Relaxed crystal structures

ScInN2 (P4/mmm), relaxed in r2SCAN:
{"group": "P4/mmm", "cell": {"a": 3.231, "c": 4.614}, "sites": [["Sc", "1a", 0, 0, 0], ["In", "1d", 0.5, 0.5, 0.5], ["N", "1c", 0.5, 0.5, 0], ["N", "1b", 0, 0, 0.5]]}

ScInN2 (P2/m), relaxed in r2SCAN:
{"group": "P2/m", "cell": {"a": 5.712, "b": 3.358, "c": 23.217, "beta": 85.3}, "sites": [["N", "1a", 0, 0, 0], ["N", "1e", 0.5, 0.5, 0], ["Sc", "2m", 0.3077, 0, 0.0521], ["Sc", "2n", 0.8119, 0.5, 0.0582], ["N", "2m", 0.6399, 0, 0.1093], ["N", "2n", 0.1175, 0.5, 0.1114], ["Sc", "2m", 0.9596, 0, 0.1693], ["Sc", "2n", 0.4175, 0.5, 0.1607], ["N", "2m", 0.2729, 0, 0.2024], ["In", "2m", 0.4119, 0, 0.2833], ["N", "2m", 0.7837, 0, 0.2584], ["In", "2n", 0.8979, 0.5, 0.3095], ["N", "2n", 0.2598, 0.5, 0.3279], ["In", "2n", 0.3622, 0.5, 0.4143], ["N", "2n", 0.7391, 0.5, 0.399], ["In", "2m", 0.8476, 0, 0.4471], ["N", "2m", 0.2216, 0, 0.4604]]}

ScInN2 (P2/m), relaxed in r2SCAN:
{"group": "P2/m", "cell": {"a": 5.67, "b": 3.298, "c": 22.355, "beta": 95.77}, "sites": [["N", "1a", 0, 0, 0], ["N", "1e", 0.5, 0.5, 0], ["Sc", "2m", 0.3563, 0, 0.0581], ["Sc", "2n", 0.8544, 0.5, 0.0571], ["N", "2m", 0.7129, 0, 0.1145], ["N", "2n", 0.2106, 0.5, 0.1159], ["Sc", "2m", 0.0592, 0, 0.1721], ["Sc", "2n", 0.5699, 0.5, 0.1741], ["N", "2m", 0.4376, 0, 0.2296], ["N", "2n", 0.914, 0.5, 0.227], ["In", "2m", 0.7843, 0, 0.2941], ["In", "2n", 0.2642, 0.5, 0.2857], ["N", "2m", 0.1454, 0, 0.3349], ["In", "2m", 0.3363, 0, 0.4212], ["N", "2m", 0.6788, 0, 0.3879], ["In", "2n", 0.8434, 0.5, 0.4374], ["N", "2n", 0.2167, 0.5, 0.4684]]}

ScInN2 (P2/m), relaxed in r2SCAN:
{"group": "P2/m", "cell": {"a": 5.661, "b": 3.322, "c": 28.569, "beta": 93.7}, "sites": [["Sc", "1a", 0, 0, 0], ["Sc", "1e", 0.5, 0.5, 0], ["N", "2m", 0.3466, 0, 0.0452], ["N", "2n", 0.8473, 0.5, 0.0446], ["Sc", "2m", 0.6958, 0, 0.0895], ["Sc", "2n", 0.1933, 0.5, 0.0901], ["N", "2m", 0.0361, 0, 0.1345], ["N", "2n", 0.5456, 0.5, 0.1347], ["Sc", "2m", 0.4012, 0, 0.1804], ["Sc", "2n", 0.8832, 0.5, 0.1792], ["N", "2m", 0.7409, 0, 0.2279], ["N", "2n", 0.2331, 0.5, 0.217], ["In", "2m", 0.1021, 0, 0.2569], ["N", "2m", 0.2839, 0, 0.322], ["In", "2m", 0.6421, 0, 0.3032], ["N", "2n", 0.7799, 0.5, 0.346], ["In", "2n", 0.1574, 0.5, 0.3585], ["N", "2n", 0.3117, 0.5, 0.4282], ["In", "2n", 0.6829, 0.5, 0.4187], ["N", "2m", 0.8169, 0, 0.4584], ["In", "2m", 0.203, 0, 0.467]]}

ScInN2 (Pm), relaxed in r2SCAN:
{"group": "Pm", "cell": {"a": 5.625, "b": 3.319, "c": 57.478, "beta": 92.61}, "sites": [["N", "1a", 0, 0, 0], ["N", "1b", 0.5004, 0.5, 0], ["Sc", "1a", 0.3426, 0, 0.0223], ["Sc", "1b", 0.8428, 0.5, 0.0223], ["N", "1a", 0.685, 0, 0.0446], ["N", "1b", 0.1855, 0.5, 0.0446], ["Sc", "1a", 0.0276, 0, 0.067], ["Sc", "1b", 0.5278, 0.5, 0.0669], ["N", "1a", 0.3696, 0, 0.0893], ["N", "1b", 0.8708, 0.5, 0.0892], ["Sc", "1a", 0.7129, 0, 0.1116], ["Sc", "1b", 0.2127, 0.5, 0.1116], ["N", "1a", 0.0542, 0, 0.1341], ["N", "1b", 0.5562, 0.5, 0.1337], ["Sc", "1a", 0.3994, 0, 0.1561], ["Sc", "1b", 0.897, 0.5, 0.1564], ["N", "1a", 0.7353, 0, 0.1785], ["N", "1b", 0.2453, 0.5, 0.1784], ["Sc", "1a", 0.0954, 0, 0.2013], ["Sc", "1b", 0.578, 0.5, 0.2008], ["N", "1a", 0.4301, 0, 0.2251], ["N", "1b", 0.9251, 0.5, 0.2194], ["In", "1a", 0.7909, 0, 0.2393], ["N", "1a", 0.9654, 0, 0.2715], ["In", "1a", 0.3285, 0, 0.263], ["N", "1b", 0.459, 0.5, 0.2846], ["In", "1b", 0.8387, 0.5, 0.2899], ["N", "1b", 0.9827, 0.5, 0.3243], ["In", "1b", 0.359, 0.5, 0.3211], ["N", "1a", 0.487, 0, 0.3417], ["In", "1a", 0.8683, 0, 0.3438], ["N", "1a", 0.0068, 0, 0.3787], ["In", "1a", 0.3861, 0, 0.3776], ["N", "1b", 0.5144, 0.5, 0.3979], ["In", "1b", 0.8954, 0.5, 0.3986], ["N", "1b", 0.0325, 0.5, 0.4338], ["In", "1b", 0.4127, 0.5, 0.4335], ["N", "1a", 0.5412, 0, 0.4537], ["In", "1a", 0.9214, 0, 0.4538], ["N", "1a", 0.0596, 0, 0.4892], ["In", "1a", 0.4399, 0, 0.4893], ["N", "1b", 0.5651, 0.5, 0.5091], ["In", "1b", 0.9537, 0.5, 0.5092], ["Sc", "1b", 0.1578, 0.5, 0.9776], ["Sc", "1a", 0.6576, 0, 0.9777], ["N", "1b", 0.8154, 0.5, 0.9553], ["N", "1a", 0.3149, 0, 0.9554], ["Sc", "1b", 0.4728, 0.5, 0.933], ["Sc", "1a", 0.9726, 0, 0.933], ["N", "1b", 0.1307, 0.5, 0.9107], ["N", "1a", 0.6296, 0, 0.9108], ["Sc", "1b", 0.7875, 0.5, 0.8883], ["Sc", "1a", 0.2877, 0, 0.8884], ["N", "1b", 0.4462, 0.5, 0.8659], ["N", "1a", 0.9442, 0, 0.8663], ["Sc", "1b", 0.101, 0.5, 0.8438], ["Sc", "1a", 0.6034, 0, 0.8436], ["N", "1b", 0.7651, 0.5, 0.8215], ["N", "1a", 0.2551, 0, 0.8215], ["Sc", "1b", 0.4052, 0.5, 0.7987], ["Sc", "1a", 0.9225, 0, 0.7992], ["N", "1b", 0.0703, 0.5, 0.7748], ["N", "1a", 0.5754, 0, 0.7806], ["In", "1b", 0.7096, 0.5, 0.7607], ["N", "1b", 0.5351, 0.5, 0.7284], ["In", "1b", 0.172, 0.5, 0.737], ["N", "1a", 0.0415, 0, 0.7153], ["In", "1a", 0.6618, 0, 0.7101], ["N", "1a", 0.5179, 0, 0.6756], ["In", "1a", 0.1415, 0, 0.6789], ["N", "1b", 0.0137, 0.5, 0.6582], ["In", "1b", 0.6324, 0.5, 0.6562], ["N", "1b", 0.4939, 0.5, 0.6212], ["In", "1b", 0.1145, 0.5, 0.6224], ["N", "1a", 0.9865, 0, 0.602], ["In", "1a", 0.606, 0, 0.6014], ["N", "1a", 0.4674, 0, 0.5662], ["In", "1a", 0.0874, 0, 0.5664], ["N", "1b", 0.9626, 0.5, 0.5465], ["In", "1b", 0.5738, 0.5, 0.5463]]}

ScInN2 (P3), relaxed in r2SCAN:
{"group": "P3", "cell": {"a": 6.327, "c": 30.236}, "sites": [["In", "1a", 0, 0, 0.998], ["Sc", "3d", 0.4393, -0.0239, 0.0008], ["N", "1b", "1/3", "2/3", 0.0442], ["N", "3d", 0.3385, 0.165, 0.0493], ["Sc", "1c", "2/3", "1/3", 0.0869], ["Sc", "3d", 0.1692, 0.33, 0.0889], ["N", "1a", 0, 0, 0.133], ["N", "3d", 0.4989, -0.0028, 0.1339], ["Sc", "1b", "1/3", "2/3", 0.1745], ["Sc", "3d", 0.3343, 0.1668, 0.1746], ["N", "1c", "2/3", "1/3", 0.2195], ["N", "3d", 0.167, 0.3335, 0.2197], ["Sc", "1a", 0, 0, 0.2613], ["Sc", "3d", 0.5, 0.0002, 0.2605], ["N", "1b", "1/3", "2/3", 0.3065], ["N", "3d", 0.3306, 0.1674, 0.3055], ["Sc", "1c", "2/3", "1/3", 0.3462], ["Sc", "3d", 0.1743, 0.3397, 0.3473], ["N", "1a", 0, 0, 0.3949], ["N", "3d", 0.5354, 0.0103, 0.3898], ["In", "3d", 0.337, 0.112, 0.4305], ["N", "3d", 0.3328, 0.0116, 0.4995], ["In", "3d", 0.3333, 0.3416, 0.5229], ["N", "3d", 0.3334, 0.3363, 0.5937], ["In", "3d", 0.3334, 0.0014, 0.6161], ["N", "3d", 0.3337, 0.001, 0.687], ["In", "3d", 0.3327, 0.3336, 0.7093], ["N", "3d", 0.3313, 0.3335, 0.7803], ["In", "3d", 0.3364, 0.0033, 0.8026], ["N", "3d", 0.3419, 0.0093, 0.8735], ["In", "3d", 0.3226, 0.3338, 0.8963], ["N", "3d", 0.2401, 0.3382, 0.9648]]}

ScInN2 (Fd-3m), relaxed in r2SCAN:
{"group": "Fd-3m", "origin": 2, "cell": {"a": 9.159}, "sites": [["Sc", "16c", 0, 0, 0], ["In", "16d", 0.5, 0.5, 0.5], ["N", "32e", 0.2462, 0.2462, 0.2462]]}

ScInN2 (P-3m1), no spin, relaxed in r2SCAN:
{"group": "P-3m1", "cell": {"a": 3.236, "c": 95.177}, "sites": [["N", "1a", 0, 0, 0], ["Sc", "2d", "1/3", "2/3", 0.0135], ["N", "2d", "2/3", "1/3", 0.0271], ["Sc", "2c", 0, 0, 0.0406], ["N", "2d", "1/3", "2/3", 0.0542], ["Sc", "2d", "2/3", "1/3", 0.0677], ["N", "2c", 0, 0, 0.0813], ["Sc", "2d", "1/3", "2/3", 0.0948], ["N", "2d", "2/3", "1/3", 0.1084], ["Sc", "2c", 0, 0, 0.1219], ["N", "2d", "1/3", "2/3", 0.1355], ["Sc", "2d", "2/3", "1/3", 0.149], ["N", "2c", 0, 0, 0.1625], ["Sc", "2d", "1/3", "2/3", 0.1761], ["N", "2d", "2/3", "1/3", 0.1896], ["Sc", "2c", 0, 0, 0.2032], ["N", "2d", "1/3", "2/3", 0.2167], ["Sc", "2d", "2/3", "1/3", 0.2303], ["N", "2c", 0, 0, 0.2434], ["In", "2d", "1/3", "2/3", 0.2578], ["N", "2d", "2/3", "1/3", 0.272], ["In", "2c", 0, 0, 0.2863], ["N", "2d", "1/3", "2/3", 0.3005], ["In", "2d", "2/3", "1/3", 0.3148], ["N", "2c", 0, 0, 0.329], ["In", "2d", "1/3", "2/3", 0.3433], ["N", "2d", "2/3", "1/3", 0.3575], ["In", "2c", 0, 0, 0.3718], ["N", "2d", "1/3", "2/3", 0.386], ["In", "2d", "2/3", "1/3", 0.4003], ["N", "2c", 0, 0, 0.4145], ["In", "2d", "1/3", "2/3", 0.4288], ["N", "2d", "2/3", "1/3", 0.443], ["In", "2c", 0, 0, 0.4573], ["N", "2d", "1/3", "2/3", 0.4715], ["In", "2d", "2/3", "1/3", 0.4858], ["N", "1b", 0, 0, 0.5]]}

ScInN2 (P-3m1), relaxed in r2SCAN:
{"group": "P-3m1", "cell": {"a": 3.238, "c": 31.683}, "sites": [["Sc", "2c", 0, 0, 0.1221], ["Sc", "2d", "1/3", "2/3", 0.0407], ["Sc", "2d", "1/3", "2/3", 0.7964], ["In", "2c", 0, 0, 0.3717], ["In", "2d", "1/3", "2/3", 0.286], ["In", "2d", "1/3", "2/3", 0.5428], ["N", "1a", 0, 0, 0], ["N", "1b", 0, 0, 0.5], ["N", "2c", 0, 0, 0.2429], ["N", "2d", "1/3", "2/3", 0.1627], ["N", "2d", "1/3", "2/3", 0.4144], ["N", "2d", "1/3", "2/3", 0.6712], ["N", "2d", "1/3", "2/3", 0.9186]]}

ScInN2 (P-3m1), relaxed in r2SCAN+rVV10:
{"group": "P-3m1", "cell": {"a": 3.231, "c": 31.605}, "sites": [["Sc", "2c", 0, 0, 0.1221], ["Sc", "2d", "1/3", "2/3", 0.0407], ["Sc", "2d", "1/3", "2/3", 0.7963], ["In", "2c", 0, 0, 0.3717], ["In", "2d", "1/3", "2/3", 0.2861], ["In", "2d", "1/3", "2/3", 0.5428], ["N", "1a", 0, 0, 0], ["N", "1b", 0, 0, 0.5], ["N", "2c", 0, 0, 0.243], ["N", "2d", "1/3", "2/3", 0.1628], ["N", "2d", "1/3", "2/3", 0.4145], ["N", "2d", "1/3", "2/3", 0.6712], ["N", "2d", "1/3", "2/3", 0.9186]]}
